Relaxed structures from a DFT study of these cases:
- Mg on In's site with added H near the interface of amorphous Al2O3 on bixbyite In2O3(001)
- Mg on In's site near the interface of amorphous Al2O3 on bixbyite In2O3(001)

They can include metastable forms and reference structures, such as a clean host or a free molecule. Learned potentials proposed many of the starting structures, and made any amorphous part.

A periodic cell (Al44HIn47MgO138), relaxed in r2SCAN:
231
Lattice="10.1571 0 0 0 10.1571 0 0 0 26.5713" pbc="T T T"
O 6.488 4.027 0.123
O 1.955 4.519 0.251
O 3.874 9.471 0.341
In 2.671 7.766 0.938
In 7.872 2.692 1.113
In 0.079 4.958 1.069
In 7.595 7.751 1.135
In 0.207 9.83 1.058
In 5.284 0.571 1.242
In 2.699 2.79 1.224
In 5.337 5.431 1.244
O 9.309 1.239 2.088
O 1.19 6.434 2.13
O 6.301 9.093 2.129
O 4.193 4.032 2.224
O 3.997 6.79 2.325
O 1.713 9.163 2.404
O 3.654 1.335 2.54
O 8.734 4.133 2.48
O 6.782 6.335 2.518
O 9.066 8.657 2.461
O 6.498 1.738 2.617
O 1.361 3.629 2.672
In 7.819 0.119 3.315
In 2.645 5.243 3.303
In 0.471 7.754 3.641
In 9.968 2.669 3.68
In 5.506 7.757 3.663
In 4.911 2.672 3.754
In 2.656 0.146 3.985
In 7.772 5.217 4.058
O 1.338 1.69 4.827
O 6.429 3.671 4.827
O 9.094 6.802 4.792
O 3.991 8.716 4.76
O 6.778 9.193 4.848
O 8.73 1.263 4.865
O 3.642 4.131 4.895
O 1.718 6.346 4.874
O 6.298 6.437 5.234
O 1.239 9.096 5.201
O 4.096 1.329 5.271
O 9.189 4.022 5.263
In 0.139 0.469 6.217
In 2.682 2.696 6.213
In 7.765 2.685 6.237
In 5.178 4.901 6.23
In 0.143 5.576 6.214
In 2.654 7.763 6.219
In 7.747 7.792 6.196
In 5.218 9.96 6.211
O 6.33 1.354 7.196
O 1.26 4.033 7.188
O 4.068 6.429 7.216
O 9.178 9.098 7.192
O 6.741 4.126 7.536
O 8.695 6.36 7.529
O 3.621 9.202 7.543
O 1.734 1.249 7.561
O 9.122 1.7 7.636
O 1.311 6.796 7.644
O 6.392 8.744 7.626
O 3.988 3.658 7.691
In 7.749 0.15 8.42
In 2.631 5.226 8.483
In 0.552 2.66 8.723
In 5.552 2.701 8.783
In 9.935 7.723 8.797
In 4.818 7.808 8.755
In 7.6 5.354 9.02
In 2.673 0.16 9.12
O 9.011 3.642 9.621
H 9.48 4.465 9.848
O 4 1.75 9.946
O 6.37 6.883 9.861
O 1.314 8.749 9.892
O 8.712 9.164 9.943
O 6.821 1.324 9.954
O 1.558 4.159 10.019
O 3.606 6.385 9.979
O 1.241 1.365 10.343
O 6.356 4.101 10.299
O 9.201 6.272 10.318
O 4.075 9.165 10.329
In 5.189 0.55 11.341
In 2.635 2.731 11.349
In 7.77 2.783 11.317
In 5.225 5.63 11.303
In 2.663 7.834 11.328
In 7.762 7.752 11.302
In 0.11 10.001 11.302
Mg 0.272 5.005 11.561
O 4.131 4.052 12.169
O 6.298 9.145 12.223
O 9.168 1.397 12.346
O 1.257 6.482 12.391
O 6.416 1.841 12.642
O 8.825 4.163 12.572
O 6.803 6.362 12.607
O 9.1 8.776 12.646
O 4.041 6.904 12.694
O 1.676 9.242 12.663
O 3.618 1.331 12.841
O 1.389 3.698 12.795
In 7.676 0.147 13.423
In 2.747 5.301 13.411
In 0.412 7.772 13.822
In 4.913 2.754 13.863
In 10.013 2.754 13.892
In 5.527 7.768 13.938
In 7.903 5.31 14.126
In 2.57 0.092 14.286
O 3.877 4.303 14.829
O 8.925 6.995 14.87
O 6.989 8.982 14.887
O 4.165 9.061 15.002
O 1.065 1.434 15.083
O 6.737 3.586 15.07
O 8.687 1.137 15.188
O 5.804 1.26 15.205
O 9.361 4.182 15.322
O 6.143 6.174 15.252
O 2.168 6.311 15.27
O 1.123 8.928 15.458
Al 7.262 2.014 15.779
Al 8.002 8.079 15.948
Al 4.784 0.154 16.092
Al 10.139 0.193 16.092
Al 6.038 4.755 16.236
O 3.352 1.187 16.267
Al 3.081 4.954 16.3
O 1.623 3.892 16.414
Al 1.919 2.109 16.726
Al 0.07 4.79 16.715
Al 1.697 7.326 16.68
O 9.142 9.073 16.921
O 4.655 4.106 17.131
O 0.135 6.521 17.202
O 7.475 4.883 17.382
O 7.07 7.617 17.364
O 0.633 1.094 17.532
O 7.318 2.067 17.549
O 5.586 9.907 17.583
O 2.885 6.145 17.656
O 1.47 8.522 18.034
O 9.778 3.947 18.312
Al 8.011 3.483 18.405
Al 7.586 6.322 18.398
Al 9.869 8.139 18.357
O 2.458 2.789 18.471
Al 4.18 3.21 18.561
Al 5.863 8.311 18.575
Al 6.527 0.821 18.712
O 4.154 8.031 18.995
Al 0.759 0.71 19.269
O 5.023 1.823 19.381
Al 1.101 3.591 19.362
Al 3.428 6.261 19.398
O 6.194 6.589 19.387
O 8.898 6.954 19.447
Al 2.598 8.726 19.369
O 6.827 9.412 19.6
O 9.745 9.537 19.611
O 6.94 3.914 19.716
O 4.289 4.574 19.662
O 2.459 0.28 19.771
O 7.726 1.449 20.037
O 0.303 2.194 20.168
O 1.883 4.843 20.313
O 2.12 7.311 20.292
Al 5.948 5.312 20.595
Al 8.242 9.837 20.66
Al 3.941 1.02 20.772
Al 6.494 2.568 20.909
O 4.307 6.28 21.213
Al 8.571 6.786 21.251
Al 3.68 4.244 21.419
O 3.107 2.476 21.519
Al 9.269 2.272 21.561
Al 1.665 6.166 21.637
O 5.546 1.223 21.732
O 7.311 5.682 21.733
O 5.449 3.946 21.784
O 7.903 8.373 21.798
O 3.742 9.5 21.771
O 9.173 0.541 22.018
O 10.054 6.121 22.001
O 7.763 2.953 22.102
Al 3.996 7.728 22.199
O 0.157 3.392 22.508
O 2.524 4.678 22.737
Al 1.836 2.858 22.822
O 1.494 0.975 22.943
O 2.401 7.356 22.856
Al 6.935 4.236 23.081
Al 2.937 0.002 23.198
Al 6.949 8.294 23.34
Al 0.008 0.08 23.398
Al 9.952 4.958 23.399
Al 5.738 1.188 23.476
O 5.224 7.746 23.494
O 0.111 8.574 23.949
O 6.908 10.022 23.978
O 4.116 0.921 24.121
O 6.167 2.733 24.163
O 8.43 4.669 24.167
O 6.121 5.394 24.164
O 7.952 7.372 24.434
Al 1.757 7.708 24.532
O 1.669 3.14 24.604
O 0.851 5.877 24.559
O 2.497 9.355 24.652
O 9.496 1.055 24.782
Al 4.834 6.366 24.887
Al 2.336 4.867 25.129
O 4.12 4.592 25.329
Al 7.489 5.792 25.259
Al 7.93 0.352 25.374
O 3.137 6.815 25.436
Al 9.452 7.769 25.39
Al 0.473 2.25 25.572
Al 5.277 3.271 25.577
Al 3.233 0.474 25.746
O 6.025 6.738 26.286
O 0.879 8.075 26.32
O 8.612 9.145 26.304
O 4.225 2.008 26.431
O 1.596 1.169 26.528
O 6.945 1.172 26.515
O 8.792 6.337 26.541
O 9.59 3.222 26.554

A periodic cell (Al44HIn47MgO138, charge +2), relaxed in r2SCAN:
231
Lattice="10.1571 0 0 0 10.1571 0 0 0 26.5713" pbc="T T T"
O 6.507 4.047 0.114
O 1.977 4.553 0.277
O 3.884 9.488 0.345
In 2.684 7.785 0.923
In 0.085 4.988 1.048
In 0.217 9.843 1.044
In 7.886 2.711 1.095
In 7.598 7.769 1.119
In 5.301 0.589 1.225
In 2.709 2.8 1.208
In 5.341 5.444 1.227
O 9.323 1.253 2.094
O 1.186 6.454 2.135
O 6.313 9.113 2.124
O 4.205 4.049 2.216
O 4.001 6.807 2.32
O 1.717 9.181 2.409
O 3.668 1.351 2.535
O 8.748 4.15 2.478
O 6.786 6.353 2.515
O 9.067 8.671 2.469
O 6.516 1.756 2.614
O 1.381 3.638 2.67
In 7.83 0.141 3.294
In 2.647 5.261 3.265
In 9.976 2.696 3.646
In 0.478 7.783 3.63
In 5.508 7.777 3.625
In 4.921 2.687 3.724
In 2.661 0.168 3.96
In 7.784 5.238 4.033
O 4.008 8.739 4.748
O 1.349 1.728 4.817
O 6.436 3.691 4.809
O 9.107 6.824 4.821
O 6.78 9.23 4.842
O 8.744 1.29 4.873
O 3.638 4.153 4.878
O 1.733 6.363 4.865
O 6.308 6.461 5.228
O 1.249 9.126 5.217
O 4.101 1.353 5.269
O 9.196 4.049 5.271
In 7.732 7.825 6.149
In 0.166 0.551 6.187
In 2.69 2.722 6.185
In 7.774 2.695 6.197
In 5.173 4.915 6.167
In 0.169 5.593 6.186
In 2.688 7.777 6.169
In 5.216 9.98 6.181
O 9.16 9.207 7.131
O 6.341 1.364 7.188
O 1.277 4.073 7.197
O 4.097 6.441 7.211
O 6.738 4.117 7.491
O 3.624 9.215 7.538
O 1.727 1.291 7.572
O 8.716 6.481 7.595
O 1.349 6.819 7.621
O 6.398 8.754 7.626
O 9.108 1.782 7.716
O 4.01 3.664 7.661
In 7.742 0.166 8.387
In 2.683 5.229 8.45
In 10.013 7.909 8.581
In 0.575 2.728 8.736
In 5.536 2.68 8.74
In 4.82 7.827 8.735
In 7.498 5.382 8.895
In 2.663 0.162 9.095
O 9.12 3.767 9.836
O 4.007 1.724 9.925
O 6.408 6.9 9.888
O 1.292 8.741 9.884
O 8.704 9.036 9.916
O 6.812 1.258 9.957
O 1.742 4.078 10.007
O 3.647 6.382 9.97
O 9.254 5.26 10.094
O 6.364 4.086 10.257
O 4.055 9.149 10.332
O 1.213 1.34 10.358
In 7.732 2.701 11.262
In 5.215 5.591 11.307
In 2.658 7.793 11.308
In 0.099 9.991 11.324
In 5.13 0.554 11.351
In 2.667 2.656 11.364
Mg 0.441 4.755 11.439
In 7.558 7.946 11.359
H 8.231 5.042 11.963
O 4.118 4.022 12.181
O 1.194 6.402 12.291
O 6.186 9.189 12.323
O 9.144 1.458 12.393
O 8.663 4.337 12.484
O 6.386 1.857 12.628
O 6.864 6.337 12.57
O 9.045 8.807 12.639
O 4.035 6.865 12.702
O 1.653 9.173 12.66
O 1.331 3.598 12.797
O 3.602 1.284 12.857
In 2.708 5.265 13.403
In 7.607 0.19 13.513
In 0.391 7.706 13.793
In 4.888 2.722 13.906
In 10.075 2.637 14.009
In 5.465 7.733 14.017
In 2.565 0.013 14.303
In 7.842 5.324 14.276
O 3.801 4.236 14.817
O 8.908 6.999 14.872
O 6.981 8.924 14.898
O 4.147 9.025 15.048
O 1.095 1.335 15.122
O 6.707 3.56 15.109
O 8.699 1.137 15.215
O 5.848 1.188 15.166
O 2.111 6.267 15.231
O 9.358 4.157 15.26
O 6.059 6.104 15.256
O 1.097 8.861 15.442
Al 7.256 1.996 15.816
Al 8.018 8.082 15.989
Al 0.018 0.127 16.145
Al 4.797 0.131 16.113
O 3.389 1.191 16.253
Al 6.014 4.717 16.311
Al 3.037 4.89 16.299
O 1.578 3.822 16.38
Al 0.042 4.737 16.717
Al 1.655 7.265 16.68
Al 1.946 2.067 16.777
O 9.141 9.058 16.96
O 4.611 4.061 17.129
O 0.09 6.466 17.178
O 7.486 4.847 17.386
O 7.068 7.563 17.357
O 0.657 1.051 17.561
O 7.289 2.047 17.562
O 2.829 6.087 17.631
O 5.602 9.873 17.585
O 1.459 8.474 18.023
O 9.766 3.897 18.301
Al 8.005 3.432 18.448
Al 7.612 6.292 18.417
Al 9.871 8.131 18.411
O 2.449 2.783 18.47
Al 4.173 3.185 18.591
Al 5.863 8.266 18.594
Al 6.509 0.792 18.738
O 4.141 7.97 18.953
Al 0.765 0.701 19.315
Al 2.61 8.707 19.35
O 5.006 1.788 19.374
Al 1.095 3.589 19.371
Al 3.342 6.2 19.404
O 6.221 6.577 19.397
O 8.917 6.937 19.462
O 6.825 9.386 19.612
O 9.749 9.53 19.634
O 6.927 3.912 19.722
O 4.286 4.558 19.668
O 2.469 0.26 19.761
O 7.718 1.448 20.021
O 0.309 2.196 20.188
O 1.874 4.889 20.25
O 2.11 7.324 20.301
Al 5.949 5.322 20.614
Al 8.238 9.834 20.679
Al 3.951 1.006 20.786
Al 6.513 2.568 20.929
O 4.304 6.267 21.217
Al 8.581 6.784 21.276
Al 3.717 4.24 21.443
O 3.119 2.479 21.514
Al 9.299 2.277 21.603
Al 1.67 6.17 21.648
O 5.561 1.223 21.733
O 7.32 5.679 21.744
O 5.469 3.943 21.797
O 7.911 8.372 21.808
O 3.756 9.5 21.772
O 9.179 0.543 22.025
O 10.065 6.117 22.015
O 7.786 2.958 22.103
Al 4.005 7.723 22.198
O 0.178 3.397 22.531
O 2.518 4.683 22.701
Al 1.858 2.863 22.833
O 1.505 0.98 22.942
O 2.413 7.359 22.862
Al 6.956 4.24 23.091
Al 2.946 -0.001 23.201
Al 0.022 0.079 23.403
Al 9.969 4.962 23.419
Al 6.957 8.297 23.351
Al 5.747 1.189 23.481
O 5.232 7.745 23.495
O 0.122 8.574 23.951
O 6.916 10.025 23.983
O 4.121 0.929 24.119
O 6.185 2.734 24.162
O 8.445 4.67 24.18
O 6.133 5.394 24.173
O 7.962 7.374 24.442
Al 1.767 7.716 24.534
O 1.696 3.158 24.616
O 0.867 5.885 24.573
O 2.502 9.364 24.659
O 9.511 1.063 24.782
Al 4.848 6.382 24.883
Al 2.349 4.889 25.156
O 4.131 4.608 25.331
Al 7.5 5.792 25.267
Al 7.942 0.362 25.37
O 3.149 6.829 25.445
Al 9.462 7.776 25.389
Al 0.487 2.26 25.567
Al 5.292 3.288 25.567
Al 3.243 0.486 25.742
O 6.035 6.758 26.288
O 0.886 8.087 26.329
O 8.624 9.156 26.306
O 4.241 2.024 26.427
O 1.608 1.182 26.531
O 6.965 1.183 26.518
O 8.802 6.347 26.547
O 9.614 3.235 26.559

A periodic cell (Al44HIn47MgO138, charge +2), relaxed in r2SCAN:
231
Lattice="10.1571 0 0 0 10.1571 0 0 0 26.5713" pbc="T T T"
O 6.507 4.042 0.122
O 1.991 4.541 0.291
O 3.9 9.49 0.347
In 2.703 7.788 0.941
In 7.899 2.708 1.105
In 0.1 4.98 1.077
In 7.622 7.767 1.132
In 0.236 9.844 1.057
In 5.318 0.587 1.234
In 2.724 2.793 1.229
In 5.373 5.445 1.258
O 9.337 1.25 2.095
O 6.332 9.109 2.135
O 4.219 4.049 2.225
O 1.206 6.452 2.152
O 4.027 6.808 2.334
O 1.736 9.181 2.415
O 3.684 1.347 2.541
O 8.76 4.147 2.488
O 6.817 6.354 2.537
O 9.091 8.661 2.482
O 6.529 1.751 2.623
O 1.394 3.641 2.684
In 7.847 0.13 3.31
In 2.668 5.263 3.292
In 4.933 2.686 3.74
In 9.991 2.689 3.666
In 0.499 7.78 3.655
In 5.543 7.773 3.657
In 2.679 0.168 3.976
In 7.814 5.238 4.061
O 1.358 1.716 4.828
O 6.451 3.693 4.814
O 4.029 8.734 4.755
O 8.76 1.277 4.871
O 3.661 4.156 4.894
O 1.754 6.37 4.889
O 9.133 6.824 4.873
O 6.819 9.202 4.865
O 1.273 9.126 5.223
O 4.11 1.353 5.276
O 9.216 4.051 5.282
O 6.352 6.454 5.262
In 0.172 0.521 6.21
In 2.687 2.726 6.194
In 7.78 2.687 6.191
In 5.208 4.912 6.197
In 0.192 5.603 6.226
In 2.704 7.792 6.203
In 7.775 7.796 6.222
In 5.243 9.973 6.178
O 6.348 1.354 7.178
O 1.28 4.075 7.204
O 4.129 6.448 7.217
O 9.207 9.145 7.186
O 6.769 4.099 7.518
O 3.676 9.224 7.543
O 1.714 1.324 7.585
O 6.444 8.75 7.64
O 9.111 1.755 7.666
O 4.019 3.67 7.661
O 8.794 6.401 7.731
O 1.379 6.844 7.664
In 7.77 0.173 8.387
In 2.7 5.246 8.435
In 5.54 2.676 8.727
In 0.492 2.76 8.748
In 4.91 7.807 8.736
In 10.036 7.872 8.742
In 7.692 5.18 9.012
In 2.705 0.222 9.065
O 6.784 1.264 9.935
O 4.002 1.764 9.944
O 9.103 3.793 9.873
O 6.544 6.818 9.877
O 1.358 8.874 9.861
O 1.724 4.148 9.982
O 3.685 6.416 9.961
O 8.732 9.196 9.953
O 6.32 4.06 10.295
O 4.122 9.173 10.297
O 1.216 1.424 10.379
O 9.722 6.646 10.793
In 7.773 2.692 11.2
Mg 0.202 4.708 11.212
In 2.681 7.884 11.226
In 5.158 0.568 11.334
In 2.648 2.734 11.338
In 5.208 5.609 11.281
In 7.684 7.914 11.342
In 0.114 10.062 11.322
O 0.69 6.641 11.812
H 8.03 5.106 11.988
O 4.103 4.057 12.228
O 6.208 9.164 12.286
O 9.175 1.538 12.405
O 8.579 4.435 12.437
O 6.405 1.863 12.614
O 6.76 6.39 12.605
O 1.262 3.8 12.734
O 3.881 6.86 12.686
O 9.034 8.931 12.686
O 1.655 9.155 12.651
O 3.567 1.336 12.854
In 7.588 0.205 13.497
In 2.689 5.247 13.455
In 0.316 7.778 13.795
In 4.894 2.741 13.874
In 10.065 2.716 13.968
In 5.441 7.75 13.956
In 2.531 0.042 14.289
In 7.801 5.366 14.27
O 8.805 7.068 14.85
O 3.803 4.282 14.879
O 1.713 6.482 14.862
O 6.885 8.993 14.925
O 4.104 9.014 15.012
O 1.058 1.408 15.095
O 6.684 3.579 15.097
O 8.662 1.15 15.218
O 5.79 1.231 15.169
O 9.321 4.191 15.232
O 6.003 6.124 15.26
O 1.034 8.973 15.438
Al 7.22 2.007 15.805
Al 7.944 8.136 15.982
Al 4.779 0.109 16.083
Al 10.102 0.176 16.124
O 3.347 1.16 16.23
O 1.554 3.829 16.326
Al 6.008 4.733 16.302
Al 3.123 4.661 16.448
Al 1.583 7.298 16.534
Al 1.903 2.04 16.73
Al 0.014 4.754 16.678
O 9.096 9.081 16.958
O 0.065 6.476 17.128
O 4.666 3.978 17.176
O 7.036 7.564 17.349
O 7.471 4.858 17.376
O 2.814 6.095 17.425
O 0.628 1.06 17.55
O 7.264 2.045 17.553
O 5.568 9.87 17.578
O 1.455 8.442 17.969
O 9.743 3.888 18.249
O 2.449 2.818 18.401
Al 7.981 3.435 18.425
Al 7.612 6.305 18.403
Al 9.866 8.137 18.375
Al 4.181 3.136 18.646
Al 5.842 8.252 18.579
Al 6.505 0.776 18.724
O 4.116 7.904 18.877
Al 0.761 0.694 19.301
Al 1.065 3.597 19.315
Al 3.253 6.173 19.327
Al 2.612 8.704 19.284
O 5.004 1.75 19.391
O 6.231 6.579 19.4
O 8.924 6.94 19.439
O 6.811 9.373 19.599
O 9.752 9.523 19.616
O 2.475 0.253 19.726
O 6.905 3.898 19.708
O 4.242 4.562 19.656
O 7.717 1.432 20.011
O 1.803 4.974 20.088
O 0.318 2.203 20.16
O 2.126 7.351 20.281
Al 5.962 5.338 20.619
Al 8.237 9.826 20.666
Al 3.965 0.985 20.802
Al 6.527 2.558 20.931
O 4.325 6.248 21.236
Al 8.592 6.786 21.261
O 3.139 2.488 21.488
Al 3.766 4.255 21.454
Al 9.31 2.271 21.586
Al 1.67 6.184 21.608
O 5.576 1.22 21.744
O 7.343 5.671 21.733
O 5.492 3.94 21.79
O 7.915 8.371 21.799
O 3.767 9.5 21.768
O 9.2 0.538 22.005
O 10.075 6.125 22.002
O 7.801 2.953 22.095
Al 4.017 7.713 22.197
O 0.18 3.397 22.504
O 2.473 4.691 22.584
Al 1.86 2.87 22.801
O 2.419 7.361 22.848
O 1.524 0.984 22.93
Al 6.986 4.238 23.095
Al 2.961 10.153 23.205
Al 0.036 0.084 23.397
Al 9.998 4.965 23.407
Al 6.971 8.3 23.354
Al 5.765 1.189 23.492
O 5.245 7.748 23.496
O 0.138 8.581 23.953
O 6.937 10.027 23.985
O 4.135 0.931 24.118
O 6.204 2.739 24.162
O 8.473 4.676 24.173
O 6.16 5.398 24.169
O 7.98 7.382 24.444
Al 1.783 7.713 24.532
O 1.696 3.188 24.586
O 0.895 5.888 24.563
O 2.52 9.361 24.66
O 9.527 1.074 24.772
Al 4.865 6.374 24.886
Al 2.355 4.902 25.188
O 4.132 4.598 25.273
Al 7.524 5.799 25.266
Al 7.964 0.368 25.375
Al 9.48 7.786 25.397
O 3.164 6.822 25.451
Al 0.504 2.276 25.56
Al 5.298 3.29 25.566
Al 3.258 0.489 25.747
O 6.051 6.746 26.294
O 0.906 8.086 26.331
O 8.645 9.163 26.313
O 4.253 2.027 26.429
O 1.625 1.193 26.52
O 6.978 1.185 26.517
O 8.821 6.35 26.55
O 9.627 3.241 26.561

A periodic cell (Al44HIn47MgO138, charge +1, net moment 1 μB), relaxed in r2SCAN:
231
Lattice="10.1571 0 0 0 10.1571 0 0 0 26.5713" pbc="T T T"
O 6.698 4.126 0.053
O 2.116 4.536 0.15
O 3.897 9.351 0.317
In 0.185 4.946 1.006
In 2.627 7.732 0.979
In 0.211 9.804 1.069
In 7.953 2.716 1.167
In 2.754 2.774 1.182
In 5.304 5.41 1.169
In 7.625 7.719 1.177
In 5.257 0.504 1.297
O 9.32 1.233 2.073
O 1.211 6.417 2.115
O 6.33 9.08 2.131
O 4.259 3.981 2.19
O 3.999 6.754 2.303
O 1.719 9.145 2.409
O 3.662 1.309 2.543
O 8.814 4.16 2.473
O 6.761 6.294 2.491
O 9.09 8.648 2.463
O 6.523 1.725 2.585
O 1.402 3.629 2.59
In 7.844 0.118 3.343
In 2.684 5.221 3.312
In 10.018 2.693 3.684
In 0.494 7.746 3.663
In 5.52 7.728 3.668
In 4.94 2.661 3.766
In 2.667 0.146 4.003
In 7.803 5.22 4.043
O 4.01 8.71 4.738
O 1.369 1.715 4.817
O 6.465 3.671 4.814
O 9.109 6.809 4.785
O 6.796 9.18 4.84
O 8.77 1.28 4.853
O 3.679 4.129 4.88
O 1.744 6.352 4.856
O 9.226 4.036 5.244
O 6.334 6.43 5.22
O 1.258 9.114 5.205
O 4.109 1.327 5.267
In 0.169 0.504 6.237
In 2.701 2.707 6.231
In 7.796 2.707 6.236
In 5.238 4.902 6.244
In 0.167 5.591 6.225
In 2.682 7.775 6.221
In 7.767 7.777 6.213
In 5.239 9.964 6.208
O 6.348 1.37 7.164
O 1.284 4.056 7.182
O 4.11 6.443 7.19
O 9.195 9.12 7.175
O 8.741 6.361 7.538
O 3.65 9.217 7.534
O 1.726 1.298 7.579
O 9.131 1.74 7.636
O 6.816 4.136 7.564
O 1.344 6.827 7.638
O 6.42 8.751 7.614
O 4.041 3.671 7.655
In 7.764 0.173 8.384
In 2.687 5.247 8.442
In 0.503 2.749 8.776
In 5.577 2.721 8.775
In 4.87 7.807 8.755
In 9.954 7.777 8.783
In 2.682 0.183 9.104
In 7.81 5.259 9.107
O 6.422 6.846 9.844
O 6.784 1.279 9.918
O 4.01 1.765 9.931
O 9.143 3.695 9.888
O 1.33 8.783 9.878
O 8.735 9.263 9.941
O 1.709 4.168 9.977
O 3.646 6.404 9.956
O 6.383 4.085 10.321
O 9.202 6.449 10.344
O 4.083 9.169 10.317
O 1.248 1.383 10.351
In 7.826 2.687 11.2
Mg 0.219 4.953 11.219
In 5.179 0.557 11.319
In 2.638 2.737 11.327
In 5.242 5.638 11.274
In 2.661 7.82 11.288
In 7.748 7.829 11.263
In 0.127 10.036 11.3
H 8.075 5.08 12.025
O 4.113 4.071 12.163
O 6.285 9.163 12.23
O 1.227 6.446 12.301
O 9.201 1.485 12.416
O 8.657 4.429 12.471
O 6.444 1.862 12.597
O 6.842 6.368 12.609
O 1.679 9.225 12.65
O 1.295 3.695 12.739
O 4.036 6.904 12.687
O 9.092 8.841 12.653
O 3.616 1.351 12.847
In 7.667 0.187 13.423
In 2.691 5.295 13.363
In 4.931 2.8 13.802
In 0.407 7.748 13.758
In 5.505 7.796 13.916
In 10.093 2.717 13.966
In 2.565 0.082 14.257
In 7.877 5.389 14.281
O 3.896 4.361 14.814
O 8.939 7.052 14.916
O 6.966 9.014 14.874
O 4.156 9.107 15.013
O 1.113 1.417 15.133
O 6.737 3.624 15.061
O 8.706 1.171 15.206
O 5.808 1.311 15.158
O 2.08 6.298 15.237
O 9.395 4.204 15.3
O 6.096 6.211 15.281
O 1.103 8.918 15.431
Al 7.264 2.047 15.771
Al 7.987 8.148 15.945
Al 4.779 0.232 16.065
Al 10.156 0.193 16.114
Al 5.955 4.753 16.217
Al 3.071 4.996 16.273
O 3.376 1.246 16.366
O 1.635 3.909 16.438
Al 1.685 7.376 16.633
Al 0.089 4.809 16.736
Al 1.922 2.127 16.791
O 9.121 9.105 16.936
O 4.61 4.111 17.153
O 0.159 6.532 17.246
O 7.445 4.898 17.341
O 7.042 7.661 17.347
O 7.316 2.119 17.538
O 5.65 9.997 17.515
O 0.604 1.123 17.56
O 3.012 6.263 17.579
O 1.418 8.579 17.982
Al 9.829 8.129 18.34
Al 7.998 3.529 18.403
O 9.773 3.986 18.351
Al 7.446 6.323 18.364
O 2.397 2.831 18.542
Al 5.858 8.444 18.472
Al 4.123 3.233 18.586
Al 6.524 0.883 18.695
O 4.17 8.23 18.941
O 5.935 6.516 19.223
Al 0.709 0.725 19.294
Al 3.765 6.424 19.275
Al 2.558 8.768 19.283
O 4.996 1.848 19.379
O 8.749 6.956 19.426
Al 1.062 3.602 19.47
O 6.811 9.44 19.576
O 9.72 9.52 19.633
O 6.899 3.964 19.698
O 4.176 4.595 19.702
O 2.409 0.291 19.774
O 7.692 1.478 20.017
O 2.167 7.261 20.107
O 0.247 2.195 20.219
O 1.784 4.723 20.642
Al 5.867 5.306 20.593
Al 8.208 9.881 20.649
Al 3.912 1.015 20.758
Al 6.475 2.586 20.89
O 4.359 6.362 21.186
Al 8.461 6.817 21.23
Al 1.506 6.32 21.436
O 3.068 2.428 21.528
Al 3.591 4.223 21.478
Al 9.279 2.306 21.644
O 5.538 1.214 21.711
O 7.179 5.759 21.741
O 5.408 3.938 21.77
O 7.868 8.416 21.788
O 3.709 9.495 21.758
O 9.117 0.567 22.044
O 9.951 6.156 21.951
O 7.757 3.029 22.061
Al 3.959 7.742 22.174
O 0.184 3.389 22.619
O 2.319 7.307 22.73
Al 1.88 2.797 22.918
O 1.456 0.921 22.963
Al 6.826 4.23 23.074
O 2.806 4.46 23.07
Al 2.908 10.131 23.19
Al 6.969 8.336 23.337
Al 10.117 0.052 23.403
Al 5.701 1.167 23.447
Al 9.875 4.977 23.381
O 5.221 7.832 23.472
O 0.057 8.539 23.941
O 6.894 10.038 23.996
O 4.095 0.874 24.124
O 6.172 2.709 24.119
O 8.313 4.708 24.122
O 5.912 5.343 24.244
O 7.865 7.331 24.45
O 0.852 5.808 24.489
Al 1.714 7.596 24.476
O 2.528 9.229 24.607
O 1.736 2.986 24.691
O 9.479 1.036 24.798
Al 2.469 4.772 24.938
Al 4.91 6.672 24.857
O 3.181 6.654 25.237
Al 7.895 0.4 25.39
Al 7.423 5.695 25.365
Al 9.388 7.763 25.39
Al 0.499 2.167 25.599
O 4.29 4.368 25.589
Al 3.233 0.366 25.741
Al 5.538 3.003 25.728
O 6.018 6.805 26.297
O 0.879 7.999 26.278
O 8.568 9.172 26.314
O 6.867 1.371 26.412
O 1.608 1.057 26.541
O 4.268 1.875 26.469
O 8.792 6.327 26.534
O 9.663 3.215 26.551
